Relaxed structures: amorphous Al0.7B0.3N1 on GaN

The learned potential PET-MAD made the insulator by melting and quenching. DFT then relaxed each cell, the stacks only partly.

A periodic stack with two interfaces, and hydrogen caps where the channel is cut (Al56B24Ga120H18N206), relaxed in r2SCAN:
424
Lattice="9.5674 5.5237 0 -9.5674 5.5237 0 0 0 47.698" pbc="T T T"
Ga -3.127 5.497 0
Ga 6.45 5.667 0.049
Ga 4.764 8.266 0.004
Ga 0.026 0.05 0.084
Ga 1.614 2.8 0.051
Ga -6.316 5.553 0.055
Ga -4.763 8.249 0.127
N 1.679 4.646 0.636
N 4.887 4.618 0.637
N -7.931 4.668 0.629
N -1.485 4.705 0.608
N -3.134 7.364 0.626
N 3.121 7.414 0.582
N -0.047 7.469 0.56
N -3.159 1.945 0.675
N 0.01 1.895 0.661
N 3.192 1.86 0.709
N -4.746 4.588 0.664
N 7.992 4.67 0.691
Ga -0.011 7.38 2.53
Ga -0.002 1.849 2.608
Ga 3.183 1.842 2.638
Ga -3.184 1.858 2.614
Ga -7.966 4.602 2.59
Ga -4.776 4.597 2.604
Ga -1.574 4.622 2.57
Ga 1.601 4.614 2.582
Ga 4.797 4.607 2.607
Ga -3.166 7.363 2.586
Ga 3.169 7.376 2.559
Ga -1.595 10.125 2.613
N 0 0 3.237
N -4.784 2.762 3.237
N -1.595 2.762 3.237
N 1.595 2.762 3.237
N 4.784 2.762 3.237
N -6.378 5.524 3.237
N -3.189 5.524 3.237
N 0 5.524 3.237
N 3.189 5.524 3.237
N 6.378 5.524 3.237
N -1.595 8.286 3.237
N 1.595 8.286 3.237
Ga 0 0 5.194
Ga -4.784 2.762 5.194
Ga -1.595 2.762 5.194
Ga 1.595 2.762 5.194
Ga 4.784 2.762 5.194
Ga -6.378 5.524 5.194
Ga -3.189 5.524 5.194
Ga 0 5.524 5.194
Ga 3.189 5.524 5.194
Ga 6.378 5.524 5.194
Ga -1.595 8.286 5.194
Ga 1.595 8.286 5.194
N -3.189 1.841 5.835
N 0 1.841 5.835
N 3.189 1.841 5.835
N -7.973 4.603 5.835
N -4.784 4.603 5.835
N -1.595 4.603 5.835
N 1.595 4.603 5.835
N 4.784 4.603 5.835
N 7.973 4.603 5.835
N -3.189 7.365 5.835
N 0 7.365 5.835
N 3.189 7.365 5.835
Ga -3.189 1.841 7.792
Ga 0 1.841 7.792
Ga 3.189 1.841 7.792
Ga -7.973 4.603 7.792
Ga -4.784 4.603 7.792
Ga -1.595 4.603 7.792
Ga 1.595 4.603 7.792
Ga 4.784 4.603 7.792
Ga 7.973 4.603 7.792
Ga -3.189 7.365 7.792
Ga 0 7.365 7.792
Ga 3.189 7.365 7.792
N 0 0 8.432
N -4.784 2.762 8.432
N -1.595 2.762 8.432
N 1.595 2.762 8.432
N 4.784 2.762 8.432
N -6.378 5.524 8.432
N -3.189 5.524 8.432
N 0 5.524 8.432
N 3.189 5.524 8.432
N 6.378 5.524 8.432
N -1.595 8.286 8.432
N 1.595 8.286 8.432
Ga 0 0 10.389
Ga -4.784 2.762 10.389
Ga -1.595 2.762 10.389
Ga 1.595 2.762 10.389
Ga 4.784 2.762 10.389
Ga -6.378 5.524 10.389
Ga -3.189 5.524 10.389
Ga 0 5.524 10.389
Ga 3.189 5.524 10.389
Ga 6.378 5.524 10.389
Ga -1.595 8.286 10.389
Ga 1.595 8.286 10.389
N -3.189 1.841 11.029
N 0 1.841 11.029
N 3.189 1.841 11.029
N -7.973 4.603 11.029
N -4.784 4.603 11.029
N -1.595 4.603 11.029
N 1.595 4.603 11.029
N 4.784 4.603 11.029
N 7.973 4.603 11.029
N -3.189 7.365 11.029
N 0 7.365 11.029
N 3.189 7.365 11.029
H -3.189 1.841 12.049
H 0 1.841 12.049
H 3.189 1.841 12.049
H -7.973 4.603 12.049
H -1.595 4.603 12.049
H 4.784 4.603 12.049
H -3.189 7.365 12.049
H 0 7.365 12.049
H 3.189 7.365 12.049
H -3.189 1.841 16.009
H 0 1.841 16.009
H 3.189 1.841 16.009
H -7.973 4.603 16.009
H -1.595 4.603 16.009
H 4.784 4.603 16.009
H -3.189 7.365 16.009
H 0 7.365 16.009
H 3.189 7.365 16.009
N -3.189 1.841 17.029
N 0 1.841 17.029
N 3.189 1.841 17.029
N -7.973 4.603 17.029
N -4.784 4.603 17.029
N -1.595 4.603 17.029
N 1.595 4.603 17.029
N 4.784 4.603 17.029
N 7.973 4.603 17.029
N -3.189 7.365 17.029
N 0 7.365 17.029
N 3.189 7.365 17.029
Ga 0 0 17.669
Ga -4.784 2.762 17.669
Ga -1.595 2.762 17.669
Ga 1.595 2.762 17.669
Ga 4.784 2.762 17.669
Ga -6.378 5.524 17.669
Ga -3.189 5.524 17.669
Ga 0 5.524 17.669
Ga 3.189 5.524 17.669
Ga 6.378 5.524 17.669
Ga -1.595 8.286 17.669
Ga 1.595 8.286 17.669
N 0 0 19.626
N -4.784 2.762 19.626
N -1.595 2.762 19.626
N 1.595 2.762 19.626
N 4.784 2.762 19.626
N -6.378 5.524 19.626
N -3.189 5.524 19.626
N 0 5.524 19.626
N 3.189 5.524 19.626
N 6.378 5.524 19.626
N -1.595 8.286 19.626
N 1.595 8.286 19.626
Ga -3.189 1.841 20.266
Ga 0 1.841 20.266
Ga 3.189 1.841 20.266
Ga -7.973 4.603 20.266
Ga -4.784 4.603 20.266
Ga -1.595 4.603 20.266
Ga 1.595 4.603 20.266
Ga 4.784 4.603 20.266
Ga 7.973 4.603 20.266
Ga -3.189 7.365 20.266
Ga 0 7.365 20.266
Ga 3.189 7.365 20.266
N -3.189 1.841 22.223
N 0 1.841 22.223
N 3.189 1.841 22.223
N -7.973 4.603 22.223
N -4.784 4.603 22.223
N -1.595 4.603 22.223
N 1.595 4.603 22.223
N 4.784 4.603 22.223
N 7.973 4.603 22.223
N -3.189 7.365 22.223
N 0 7.365 22.223
N 3.189 7.365 22.223
Ga 0 0 22.863
Ga -4.784 2.762 22.863
Ga -1.595 2.762 22.863
Ga 1.595 2.762 22.863
Ga 4.784 2.762 22.863
Ga -6.378 5.524 22.863
Ga -3.189 5.524 22.863
Ga 0 5.524 22.863
Ga 3.189 5.524 22.863
Ga 6.378 5.524 22.863
Ga -1.595 8.286 22.863
Ga 1.595 8.286 22.863
N 0 0 24.82
N -4.784 2.762 24.82
N -1.595 2.762 24.82
N 1.595 2.762 24.82
N 4.784 2.762 24.82
N -6.378 5.524 24.82
N -3.189 5.524 24.82
N 0 5.524 24.82
N 3.189 5.524 24.82
N 6.378 5.524 24.82
N -1.595 8.286 24.82
N 1.595 8.286 24.82
Ga 4.793 4.594 25.436
Ga 7.964 4.602 25.449
Ga -0.007 7.358 25.441
Ga 3.178 7.375 25.411
Ga 1.592 10.112 25.433
Ga 0.005 1.857 25.537
Ga -4.79 4.609 25.492
Ga -1.601 4.592 25.512
Ga 1.587 4.593 25.487
Ga -3.189 7.348 25.458
Ga -6.385 7.359 25.516
Ga 6.379 7.361 25.492
N 3.109 7.372 27.315
N 1.54 10.032 27.332
N 4.78 4.533 27.358
N -4.841 4.586 27.447
N 7.917 4.584 27.371
N -3.204 7.267 27.4
N -0.076 7.296 27.354
N -1.63 4.53 27.477
N 1.583 4.574 27.453
N -6.384 7.318 27.534
N 6.327 7.334 27.459
N 0.026 1.849 27.574
Ga 3.188 5.555 27.92
Ga -4.731 8.226 28.022
Ga -1.629 8.224 28.01
Ga 1.488 8.192 28.023
Ga 4.675 8.251 28.001
Ga -0.012 10.957 27.969
Ga -6.486 5.417 28.138
Ga -0.044 5.489 28.103
Ga 6.319 5.488 28.073
Ga -1.644 2.722 28.249
Ga -3.227 5.448 28.158
Ga 1.665 2.8 28.264
N 3.662 5.706 29.705
N 4.431 8.187 29.939
N -1.77 8.393 29.907
N 0.017 10.763 29.885
N -6.975 5.143 29.95
N 0.06 5.582 29.99
N 1.298 7.942 29.97
N -4.268 8.504 30.033
B -2.936 9.187 30.042
N 6.612 5.166 30.07
N -3.254 5.292 30.102
N -1.984 2.47 30.174
N 2.284 3.141 30.382
Al 3.854 4.086 30.418
B -8.244 5.697 30.413
B 4.299 6.747 30.37
Al 8.163 6.242 30.491
Al -3.555 3.484 30.609
B 1.024 6.573 30.576
Al 2.801 8.948 30.596
Al -0.175 8.994 30.578
Al -3.999 6.888 31.05
Al -1.512 5.441 31.054
B 2.535 1.894 31.209
N 1.247 1.189 31.416
B 6.19 5.844 31.41
Al 0.954 4.346 31.475
N 4.957 6.454 31.653
N 1.526 6.075 31.817
N -5.786 7.003 31.913
N 7.401 6.065 32.235
N -0.765 4.177 32.284
N -2.456 6.521 32.3
Al -1.817 2.58 32.441
N 2.823 8.656 32.421
N -0.11 9.116 32.422
N -3.578 3.466 32.596
Al 4.461 7.856 32.864
Al 0.942 1.624 33.169
Al -3.471 5.235 33.228
N 1.656 3.443 33.311
B -5.94 6.394 33.267
Al 1.893 7.064 33.262
Al -1.257 7.645 33.257
Al 1.648 9.744 33.288
Al -1.386 10.193 33.268
B 2.881 3.61 33.831
N -7.298 6.038 33.837
N -0.724 2.087 33.908
Al -0.103 3.818 34.081
N -4.719 6.244 34.086
N -2.443 8.843 34.106
N 3.598 6.82 34.197
N 4.117 3.768 34.309
N 0.113 7.143 34.443
Al -4.103 7.941 34.62
Al 4.683 5.464 34.736
N -0.32 10.609 34.801
Al -1.415 1.017 35.235
N 1.921 9.193 35.181
Al -7.992 5.464 35.487
Al 0.135 8.839 35.493
N 6.278 5.651 35.659
Al 3.101 7.843 35.697
N -0.147 4.218 35.829
Al 0.076 5.984 35.911
Al -2.469 9.45 35.966
N -3.594 8.053 36.413
N 1.895 6.535 36.484
N 4.693 8.129 36.535
N -1.513 1.562 37.01
Al 6.132 7.038 37.011
N -8.302 6.158 37.114
N -1.53 6.427 37.119
B -2.97 7.032 37.103
N -0.87 9.284 37.172
Al -0.578 3.223 37.333
Al 9.119 5.657 37.693
B 1.615 6.885 37.717
B -5.035 2.96 37.91
B -2.244 5.32 37.891
Al -5.391 5.748 37.895
B 1.781 1.643 38.007
N -3.568 6.079 38.099
Al -0.757 7.689 38.31
N -5.787 4.082 38.433
N -1.883 4.078 38.367
N -6.42 7.133 38.473
N 0.808 2.621 38.625
N 1.027 7.328 38.808
N 5.392 7.57 38.784
N -0.318 0.624 39.749
B 0.036 2.095 39.724
Al -2.88 3.197 39.669
N -1.663 7.295 39.933
Al -3.272 6.358 40.053
Al -5.697 4.116 40.265
Al -8.602 4.967 40.264
Al -6.354 7.202 40.276
B -1.391 8.596 40.401
N -2.393 9.655 40.378
Al 5.463 3.73 40.504
Al 4.907 6.912 40.46
Al 1.514 7.372 40.549
B 0.923 3.809 40.733
N -3.848 4.579 40.654
N -0.304 3.077 40.796
N -4.597 7.552 40.846
N 0.175 8.901 40.776
B 2.787 4.615 40.908
N 4.187 5.065 40.949
N 1.471 5.263 40.881
N -6.976 5.475 40.948
N 3.363 7.933 40.944
Al 7.79 5.717 40.974
N -2.791 1.744 41.054
N 2.34 3.156 41.16
Al -1.52 2.635 42.278
Al -3.802 4.57 42.517
Al 0.156 8.895 42.626
B 2.509 3.032 42.682
N 8.336 5.006 42.712
Al 0.968 5.575 42.729
Al -6.909 5.503 42.846
Al -4.438 7.566 42.754
Al 3.292 8.006 42.82
Al 4.208 5.046 42.968
N -3.133 6.292 42.986
N 1.47 7.414 42.979
B -1.694 6.505 43.188
B -0.196 0.323 43.251
N -5.588 4.251 43.284
N -0.768 5.353 43.331
N -6.394 7.352 43.271
N -0.249 1.731 43.366
N 2.371 4.323 43.388
N -2.808 3.347 43.512
N 5.509 3.805 43.472
N -1.107 7.826 43.531
N -8.569 4.947 43.677
N 4.291 6.707 43.683
Al -2.194 9.271 43.718
Al -1.877 4.543 44.655
Al 0.501 7.348 44.711
Al -3.032 2.148 44.983
Al -5.047 4.233 45.069
B 4.19 6.704 45.107
B 0.733 10.096 45.125
Al 3.103 1.889 45.173
Al -0.029 2.026 45.168
Al 2.042 4.624 45.254
Al 5.486 4.161 45.414
B 7.894 5.098 45.748
N -3.433 5.412 45.721
N 6.691 5.921 45.707
N 1.112 8.845 45.678
N 1.63 2.797 45.794
N -1.498 3.011 45.782
N 3.792 5.385 45.781
N 9.343 5.6 45.805
N -5.886 5.742 45.831
N 0.751 5.842 45.756
B -4.506 6.425 45.786
N 4.731 8.005 45.761
N -2.119 9.227 45.751
N -4.753 7.912 45.869
Ga -1.644 8.411 47.545
Ga 1.507 8.398 47.519
Ga 0.146 5.644 47.553
Ga -1.549 2.878 47.682
Ga 3.294 5.568 47.683

A periodic stack with two interfaces, and hydrogen caps where the channel is cut (Al56B24Ga120H18N206), relaxed in r2SCAN:
424
Lattice="9.5674 5.5237 0 -9.5674 5.5237 0 0 0 47.9348" pbc="T T T"
Ga -6.471 5.505 -0.001
Ga 6.362 5.618 0.019
Ga -4.757 2.778 0.106
Ga -1.69 8.347 0.081
N -1.581 4.611 0.539
N 0.091 1.869 0.592
N 3.15 1.867 0.585
N 4.779 4.635 0.621
N 1.612 4.678 0.632
N -3.259 7.354 0.647
N 1.51 10.14 0.638
N -3.113 1.907 0.689
N -4.841 4.623 0.65
N 7.93 4.674 0.656
N -0.079 7.405 0.675
N 3.158 7.42 0.657
Ga -1.593 4.602 2.534
Ga 0.016 1.844 2.557
Ga 3.178 1.847 2.566
Ga -3.169 1.851 2.613
Ga -4.789 4.611 2.594
Ga 1.595 4.61 2.582
Ga 4.784 4.605 2.587
Ga 7.972 4.617 2.599
Ga -3.201 7.357 2.588
Ga -0.008 7.365 2.598
Ga 3.178 7.373 2.598
Ga 1.579 10.126 2.581
N 0 0 3.237
N -4.784 2.762 3.237
N -1.595 2.762 3.237
N 1.595 2.762 3.237
N 4.784 2.762 3.237
N -6.378 5.524 3.237
N -3.189 5.524 3.237
N 0 5.524 3.237
N 3.189 5.524 3.237
N 6.378 5.524 3.237
N -1.595 8.286 3.237
N 1.595 8.286 3.237
Ga 0 0 5.194
Ga -4.784 2.762 5.194
Ga -1.595 2.762 5.194
Ga 1.595 2.762 5.194
Ga 4.784 2.762 5.194
Ga -6.378 5.524 5.194
Ga -3.189 5.524 5.194
Ga 0 5.524 5.194
Ga 3.189 5.524 5.194
Ga 6.378 5.524 5.194
Ga -1.595 8.286 5.194
Ga 1.595 8.286 5.194
N -3.189 1.841 5.835
N 0 1.841 5.835
N 3.189 1.841 5.835
N -7.973 4.603 5.835
N -4.784 4.603 5.835
N -1.595 4.603 5.835
N 1.595 4.603 5.835
N 4.784 4.603 5.835
N 7.973 4.603 5.835
N -3.189 7.365 5.835
N 0 7.365 5.835
N 3.189 7.365 5.835
Ga -3.189 1.841 7.792
Ga 0 1.841 7.792
Ga 3.189 1.841 7.792
Ga -7.973 4.603 7.792
Ga -4.784 4.603 7.792
Ga -1.595 4.603 7.792
Ga 1.595 4.603 7.792
Ga 4.784 4.603 7.792
Ga 7.973 4.603 7.792
Ga -3.189 7.365 7.792
Ga 0 7.365 7.792
Ga 3.189 7.365 7.792
N 0 0 8.432
N -4.784 2.762 8.432
N -1.595 2.762 8.432
N 1.595 2.762 8.432
N 4.784 2.762 8.432
N -6.378 5.524 8.432
N -3.189 5.524 8.432
N 0 5.524 8.432
N 3.189 5.524 8.432
N 6.378 5.524 8.432
N -1.595 8.286 8.432
N 1.595 8.286 8.432
Ga 0 0 10.389
Ga -4.784 2.762 10.389
Ga -1.595 2.762 10.389
Ga 1.595 2.762 10.389
Ga 4.784 2.762 10.389
Ga -6.378 5.524 10.389
Ga -3.189 5.524 10.389
Ga 0 5.524 10.389
Ga 3.189 5.524 10.389
Ga 6.378 5.524 10.389
Ga -1.595 8.286 10.389
Ga 1.595 8.286 10.389
N -3.189 1.841 11.029
N 0 1.841 11.029
N 3.189 1.841 11.029
N -7.973 4.603 11.029
N -4.784 4.603 11.029
N -1.595 4.603 11.029
N 1.595 4.603 11.029
N 4.784 4.603 11.029
N 7.973 4.603 11.029
N -3.189 7.365 11.029
N 0 7.365 11.029
N 3.189 7.365 11.029
H -3.189 1.841 12.049
H 0 1.841 12.049
H 3.189 1.841 12.049
H -7.973 4.603 12.049
H -1.595 4.603 12.049
H 4.784 4.603 12.049
H -3.189 7.365 12.049
H 0 7.365 12.049
H 3.189 7.365 12.049
H -3.189 1.841 16.009
H 0 1.841 16.009
H 3.189 1.841 16.009
H -7.973 4.603 16.009
H -1.595 4.603 16.009
H 4.784 4.603 16.009
H -3.189 7.365 16.009
H 0 7.365 16.009
H 3.189 7.365 16.009
N -3.189 1.841 17.029
N 0 1.841 17.029
N 3.189 1.841 17.029
N -7.973 4.603 17.029
N -4.784 4.603 17.029
N -1.595 4.603 17.029
N 1.595 4.603 17.029
N 4.784 4.603 17.029
N 7.973 4.603 17.029
N -3.189 7.365 17.029
N 0 7.365 17.029
N 3.189 7.365 17.029
Ga 0 0 17.669
Ga -4.784 2.762 17.669
Ga -1.595 2.762 17.669
Ga 1.595 2.762 17.669
Ga 4.784 2.762 17.669
Ga -6.378 5.524 17.669
Ga -3.189 5.524 17.669
Ga 0 5.524 17.669
Ga 3.189 5.524 17.669
Ga 6.378 5.524 17.669
Ga -1.595 8.286 17.669
Ga 1.595 8.286 17.669
N 0 0 19.626
N -4.784 2.762 19.626
N -1.595 2.762 19.626
N 1.595 2.762 19.626
N 4.784 2.762 19.626
N -6.378 5.524 19.626
N -3.189 5.524 19.626
N 0 5.524 19.626
N 3.189 5.524 19.626
N 6.378 5.524 19.626
N -1.595 8.286 19.626
N 1.595 8.286 19.626
Ga -3.189 1.841 20.266
Ga 0 1.841 20.266
Ga 3.189 1.841 20.266
Ga -7.973 4.603 20.266
Ga -4.784 4.603 20.266
Ga -1.595 4.603 20.266
Ga 1.595 4.603 20.266
Ga 4.784 4.603 20.266
Ga 7.973 4.603 20.266
Ga -3.189 7.365 20.266
Ga 0 7.365 20.266
Ga 3.189 7.365 20.266
N -3.189 1.841 22.223
N 0 1.841 22.223
N 3.189 1.841 22.223
N -7.973 4.603 22.223
N -4.784 4.603 22.223
N -1.595 4.603 22.223
N 1.595 4.603 22.223
N 4.784 4.603 22.223
N 7.973 4.603 22.223
N -3.189 7.365 22.223
N 0 7.365 22.223
N 3.189 7.365 22.223
Ga 0 0 22.863
Ga -4.784 2.762 22.863
Ga -1.595 2.762 22.863
Ga 1.595 2.762 22.863
Ga 4.784 2.762 22.863
Ga -6.378 5.524 22.863
Ga -3.189 5.524 22.863
Ga 0 5.524 22.863
Ga 3.189 5.524 22.863
Ga 6.378 5.524 22.863
Ga -1.595 8.286 22.863
Ga 1.595 8.286 22.863
N 0 0 24.82
N -4.784 2.762 24.82
N -1.595 2.762 24.82
N 1.595 2.762 24.82
N 4.784 2.762 24.82
N -6.378 5.524 24.82
N -3.189 5.524 24.82
N 0 5.524 24.82
N 3.189 5.524 24.82
N 6.378 5.524 24.82
N -1.595 8.286 24.82
N 1.595 8.286 24.82
Ga 1.604 4.603 25.424
Ga 4.786 4.595 25.448
Ga -3.181 1.848 25.458
Ga -0.027 1.824 25.45
Ga -4.771 4.602 25.484
Ga -1.587 4.591 25.478
Ga -6.366 7.357 25.454
Ga -3.189 7.374 25.459
Ga 0 7.359 25.506
Ga 3.184 7.369 25.468
Ga -1.589 10.127 25.487
Ga 1.595 10.122 25.489
N -0.081 1.762 27.384
N -3.159 1.853 27.407
N 1.654 4.546 27.355
N 4.81 4.576 27.379
N -6.359 7.313 27.399
N -3.183 7.391 27.393
N 3.194 7.353 27.416
N 1.617 10.085 27.449
N -4.697 4.589 27.472
N -1.544 4.558 27.455
N -0.005 7.305 27.51
N -1.582 10.113 27.472
Ga 1.555 2.669 27.893
Ga 3.222 5.481 27.997
Ga 6.379 5.544 28.027
Ga 0.089 5.414 28.085
Ga -6.329 5.474 28.078
Ga -3.086 5.58 28.063
Ga -4.796 8.274 28.097
Ga -1.611 8.277 28.109
Ga 4.819 8.253 28.063
Ga -1.598 2.738 28.158
Ga 1.603 8.246 28.164
Ga 0.027 10.995 28.157
N 1.261 2.458 29.737
N 6.025 5.714 29.945
N 0.464 4.97 29.988
N -6.164 5.387 30.028
N 3.425 5.612 29.986
N -2.717 5.913 29.951
B 4.657 6.378 29.982
N 4.749 7.869 30.017
N -4.7 8.263 30.03
N -9.386 5.441 30.141
N 1.599 8.178 30.122
N -1.674 8.418 30.141
N -1.68 2.829 30.326
B 1.305 3.769 30.34
Al 6.317 3.904 30.634
Al -7.661 6.339 30.606
B -1.915 7.01 30.598
Al 1.742 6.278 30.736
Al -4.584 6.397 30.664
Al 3.328 9.004 30.698
Al -0.263 1.686 30.756
Al -1.36 4.732 30.778
Al 0.04 9.17 30.844
Al -3.191 1.893 31.025
Al 3.866 4.009 31.067
N 2.135 3.885 31.535
N -1.262 6.436 31.768
N 1.061 1.586 32.136
N 5.387 4.24 32.237
N -4.482 5.987 32.373
B -0.085 7.089 32.4
B 1.486 2.969 32.492
N 1.219 6.495 32.516
N 3.383 8.951 32.502
B 5.11 5.668 32.716
N 6.108 6.782 32.731
N -0.034 8.568 32.753
N 3.848 5.922 33.25
Al -2.808 6.006 33.168
Al -5.726 5.039 33.319
Al 1.881 8.14 33.263
Al 2.136 5.191 33.632
N 1.22 3.486 33.767
N -2.145 4.453 33.863
Al 4.45 7.612 33.945
Al 5.798 3.576 33.967
Al 0.89 1.405 34.06
N -2.739 7.58 34.112
N -7.285 5.722 34.406
Al -1.167 8.588 34.367
Al 7.112 6.638 34.507
N -0.777 1.759 34.609
Al -0.597 3.593 34.552
N 7.225 4.623 34.877
N 2.761 8.126 34.895
N -5.133 5.057 35.129
B -6.103 6.18 35.219
Al -3.453 4.197 35.317
N 2.019 5.836 35.302
N -3.798 2.272 35.37
N 5.133 3.653 35.692
Al -7.086 4.22 35.725
B 2.729 6.963 35.805
N -0.704 7.218 35.78
B -0.985 5.769 36.041
Al -2.66 7.237 36.002
N -6.186 7.323 36.045
B 6.502 4.042 36.094
N -0.057 4.644 36.105
B 1.312 5.231 36.329
N -2.403 5.459 36.431
B 4.304 2.807 36.49
N 0.781 9.731 36.539
N 3.368 7.013 37.08
Al -0.451 8.357 37.247
N -2.404 8.806 37.195
Al 5.145 7.568 37.281
B 0.357 10.533 37.519
N 1.652 5.281 37.714
N 4.479 2.768 37.944
Al -6.479 6.929 37.867
N -4.134 3.807 37.978
Al 0.198 4.18 38.033
Al -2.392 4.361 37.982
B 2.742 6.177 38.113
N -1.206 2.787 38.179
Al -1.723 1.074 38.415
N -6.328 5.194 38.38
N 6.052 6.318 38.452
N 9.305 5.428 38.628
B -5.019 4.615 38.715
Al -3.503 8.546 38.852
N 2.292 2.644 39.008
N 0.027 7.984 38.964
B 3.62 3.259 39.059
N -1.071 5.039 39.161
N 3.11 6.43 39.51
Al 4.848 5.734 39.769
Al -1.048 6.72 39.9
Al -1.274 3.372 40.025
Al 1.583 7.341 40.02
N -2.787 7.36 39.993
Al 0.043 9.565 39.995
N 4.45 3.922 40.056
Al -6.74 4.883 40.2
N -4.823 4.852 40.305
Al 1.454 2.433 40.568
N 1.824 9.028 40.804
N -2.792 3.416 41.04
B -4.225 3.693 40.963
N -0.275 2.327 41.083
Al -3.854 6.442 41.132
N 0.273 6.651 41.27
N -7.531 6.209 41.421
N -0.791 10.137 41.527
N 6.187 5.572 41.589
N 4.596 8.25 41.812
Al 3.813 3.676 41.864
B -6.375 6.714 41.909
Al 6.297 7.355 41.91
N 1.95 3.688 41.967
B 7.537 4.945 42.12
N -5.238 7.346 42.076
Al 1.088 5.4 42.406
Al -8.995 5.452 42.554
N -2.796 5.836 42.567
Al 0.399 2.81 42.727
Al 0.353 7.985 42.664
Al 2.769 8.639 42.695
Al -2.076 4.155 42.756
B 5.77 4.972 42.987
B -1.934 6.672 43.139
B -4.528 3.19 43.19
N -0.326 4.332 43.434
N 4.486 4.542 43.376
N 1.899 6.87 43.378
N 7.12 4.811 43.527
N 1.204 9.529 43.463
N -3.135 2.766 43.587
N -1.074 7.462 43.749
N -5.508 3.925 43.818
N 0.27 1.337 43.853
Al 3.815 4.233 45.074
B -0.297 1.27 45.158
Al 0.14 4.02 45.221
Al 1.983 6.726 45.215
Al 1.329 9.977 45.229
Al -2.821 2.234 45.315
Al 7.547 4.659 45.297
Al -5.042 4.473 45.456
Al -0.458 7.448 45.481
Al 2.97 1.74 45.633
Al -3.411 7.309 45.618
N -1.035 2.527 45.841
N 1.904 3.241 45.763
N 4.581 2.692 45.893
N 9.274 5.469 45.88
N -6.688 5.454 45.965
N -3.587 5.545 45.962
N 0.288 5.752 45.961
N 3.566 5.902 45.981
N 6.205 5.952 45.984
B 4.855 6.644 45.975
N 1.228 8.28 46.019
N 5.029 8.13 46.128
N -1.967 8.407 46.107
Ga -1.477 2.752 47.841
Ga 1.626 2.902 47.808
Ga -3.238 5.493 47.833
Ga 9.511 5.554 47.839
Ga 4.745 2.791 47.911
Ga 0.022 5.605 47.859
Ga 3.197 5.599 47.929
Ga 1.512 8.304 47.907
